Relaxed crystal structures

SnSiSeS (P21/m), relaxed in r2SCAN+rVV10:
{"group": "P2_1/m", "cell": {"a": 11.073, "b": 3.793, "c": 4.507, "beta": 90.1}, "sites": [["Sn", "2e", 0.1225, 0.25, 0.1218], ["S", "2e", 0.1632, 0.75, 0.513], ["Si", "2e", 0.3699, 0.75, 0.6059], ["Se", "2e", 0.3602, 0.25, -0.0331]]}

SnGe4Si3 (I-42m), relaxed in r2SCAN+rVV10:
{"group": "I-42m", "cell": {"a": 5.669, "c": 11.31}, "sites": [["Sn", "2a", 0, 0, 0], ["Si", "2b", 0, 0, 0.5], ["Si", "4d", 0, 0.5, 0.25], ["Ge", "8i", 0.2664, 0.2664, 0.1309]]}

Ca4GeSi (Pmc21), relaxed in r2SCAN+rVV10:
{"group": "Pmc2_1", "cell": {"a": 4.812, "b": 8.984, "c": 7.588}, "sites": [["Ca", "2a", 0, 0.428, 0.019], ["Ca", "2a", 0, 0.8253, 0.1541], ["Si", "2a", 0, 0.854, 0.7533], ["Ca", "2b", 0.5, 0.0709, 0.9809], ["Ca", "2b", 0.5, 0.6747, 0.8449], ["Ge", "2b", 0.5, 0.6463, 0.2468]]}

SrCaSi (P4/nmm), relaxed in r2SCAN+rVV10:
{"group": "P4/nmm", "origin": 2, "cell": {"a": 4.904, "c": 7.722}, "sites": [["Ca", "2a", 0.75, 0.25, 0], ["Sr", "2c", 0.25, 0.25, 0.6346], ["Si", "2c", 0.25, 0.25, 0.2286]]}

Ba5Sr3Ca8Si8 (P4mm), relaxed in r2SCAN+rVV10:
{"group": "P4mm", "cell": {"a": 9.983, "c": 7.818}, "sites": [["Ca", "4e", 0.2507, 0, 0], ["Ca", "4f", 0.2506, 0.5, -0.0015], ["Si", "4d", 0.2522, 0.2522, 0.2193], ["Ba", "4d", 0.2519, 0.2519, 0.6354], ["Ba", "1a", 0, 0, 0.3668], ["Si", "1a", 0, 0, 0.7851], ["Sr", "1b", 0.5, 0.5, 0.3592], ["Si", "1b", 0.5, 0.5, 0.7712], ["Sr", "2c", 0.5, 0, 0.3627], ["Si", "2c", 0.5, 0, 0.7732]]}

Nb2SiTe4 (P21/c), relaxed in r2SCAN+rVV10:
{"group": "P2_1/c", "cell": {"a": 7.551, "b": 7.918, "c": 6.363, "beta": 106.11}, "sites": [["Nb", "4e", 0.0003, 0.1618, 0.8964], ["Si", "2c", 0, 0.5, 0], ["Te", "4e", 0.2597, 0.1093, 0.3091], ["Te", "4e", 0.7413, 0.1094, 0.1383]]}

Ba5Sr3Ca8Si8 (Pm), relaxed in r2SCAN+rVV10:
{"group": "Pm", "cell": {"a": 8.354, "b": 10.003, "c": 9.092, "beta": 90.11}, "sites": [["Sr", "1a", 0.0244, 0, 0.678], ["Ba", "1b", 0.0239, 0.5, 0.677], ["Ba", "1a", 0.5258, 0, 0.8216], ["Ba", "1b", 0.5269, 0.5, 0.8222], ["Sr", "2c", 0.9766, 0.2469, 0.3236], ["Ba", "2c", 0.4777, 0.2501, 0.1825], ["Ca", "1a", 0.1444, 0, 0.077], ["Ca", "1b", 0.1436, 0.5, 0.0786], ["Ca", "1a", 0.6484, 0, 0.4268], ["Ca", "1b", 0.6496, 0.5, 0.4249], ["Ca", "2c", 0.8617, 0.2491, 0.9276], ["Ca", "2c", 0.3532, 0.2486, 0.5765], ["Si", "1a", 0.7828, 0, 0.1112], ["Si", "1b", 0.7836, 0.5, 0.1106], ["Si", "1a", 0.2695, 0, 0.3991], ["Si", "1b", 0.278, 0.5, 0.3947], ["Si", "2c", 0.2239, 0.2481, 0.8949], ["Si", "2c", 0.7283, 0.2481, 0.6044]]}

BaCaSi (P63mc), relaxed in r2SCAN+rVV10:
{"group": "P6_3mc", "cell": {"a": 5.199, "c": 8.356}, "sites": [["Ba", "2a", 0, 0, 0.25], ["Ca", "2b", "1/3", "2/3", 0.0226], ["Si", "2b", "1/3", "2/3", 0.4559]]}
